Relaxed crystal structures

RbAl(HPO3)2 (P-3m1), relaxed in r2SCAN:
{"group": "P-3m1", "cell": {"a": 5.174, "c": 7.176}, "sites": [["Rb", "1a", 0, 0, 0], ["Al", "1b", 0, 0, 0.5], ["P", "2d", "1/3", "2/3", 0.2955], ["H", "2d", "1/3", "2/3", 0.0967], ["O", "6i", 0.1693, 0.8307, 0.3435]]}

RbGa(HPO3)2 (P-3m1), relaxed in r2SCAN:
{"group": "P-3m1", "cell": {"a": 5.251, "c": 7.236}, "sites": [["Rb", "1a", 0, 0, 0], ["Ga", "1b", 0, 0, 0.5], ["P", "2d", "1/3", "2/3", 0.2903], ["H", "2d", "1/3", "2/3", 0.0932], ["O", "6i", 0.1713, 0.8287, 0.337]]}

RbAlP2O6F2 (P-3m1), relaxed in r2SCAN:
{"group": "P-3m1", "cell": {"a": 5.154, "c": 7.399}, "sites": [["Rb", "1a", 0, 0, 0], ["Al", "1b", 0, 0, 0.5], ["P", "2d", "1/3", "2/3", 0.3068], ["F", "2d", "1/3", "2/3", 0.0891], ["O", "6i", 0.1692, 0.8308, 0.3485]]}

RbGaMo2O8 (P-3m1), relaxed in r2SCAN:
{"group": "P-3m1", "cell": {"a": 5.65, "c": 7.481}, "sites": [["Rb", "1a", 0, 0, 0], ["Ga", "1b", 0, 0, 0.5], ["Mo", "2d", "1/3", "2/3", 0.272], ["O", "2d", "1/3", "2/3", 0.042], ["O", "6i", 0.1605, 0.8395, 0.3449]]}

RbAlP2O6Cl2 (P-3m1), relaxed in r2SCAN:
{"group": "P-3m1", "cell": {"a": 5.199, "c": 9.327}, "sites": [["Rb", "1a", 0, 0, 0], ["Al", "1b", 0, 0, 0.5], ["P", "2d", "1/3", "2/3", 0.3526], ["Cl", "2d", "1/3", "2/3", 0.1221], ["O", "6i", 0.1703, 0.8297, 0.3822]]}

RbSc(HPO3)2 (P-3m1), relaxed in r2SCAN:
{"group": "P-3m1", "cell": {"a": 5.437, "c": 7.307}, "sites": [["Rb", "1a", 0, 0, 0], ["Sc", "1b", 0, 0, 0.5], ["P", "2d", "1/3", "2/3", 0.2772], ["H", "2d", "1/3", "2/3", 0.0822], ["O", "6i", 0.1773, 0.8227, 0.3279]]}

RbAlMo2O8 (C2/m), relaxed in r2SCAN:
{"group": "C2/m", "cell": {"a": 9.164, "b": 5.596, "c": 7.953, "beta": 93.07}, "sites": [["Al", "2a", 0, 0, 0], ["Rb", "2c", 0, 0, 0.5], ["Mo", "4i", 0.361, 0, 0.2006], ["O", "4i", 0.1989, 0, 0.0711], ["O", "4i", 0.3216, 0, 0.41], ["O", "8j", 0.4654, 0.2623, 0.1629]]}

RbAlMo2O8 (R-3), relaxed in r2SCAN:
{"group": "R-3", "cell": {"a": 5.191, "c": 24.857}, "sites": [["Al", "3a", 0, 0, 0], ["Rb", "3b", 0, 0, 0.5], ["Mo", "6c", 0, 0, 0.2677], ["O", "6c", 0, 0, 0.1981], ["O", "18f", 0.9609, 0.2753, 0.0444]]}
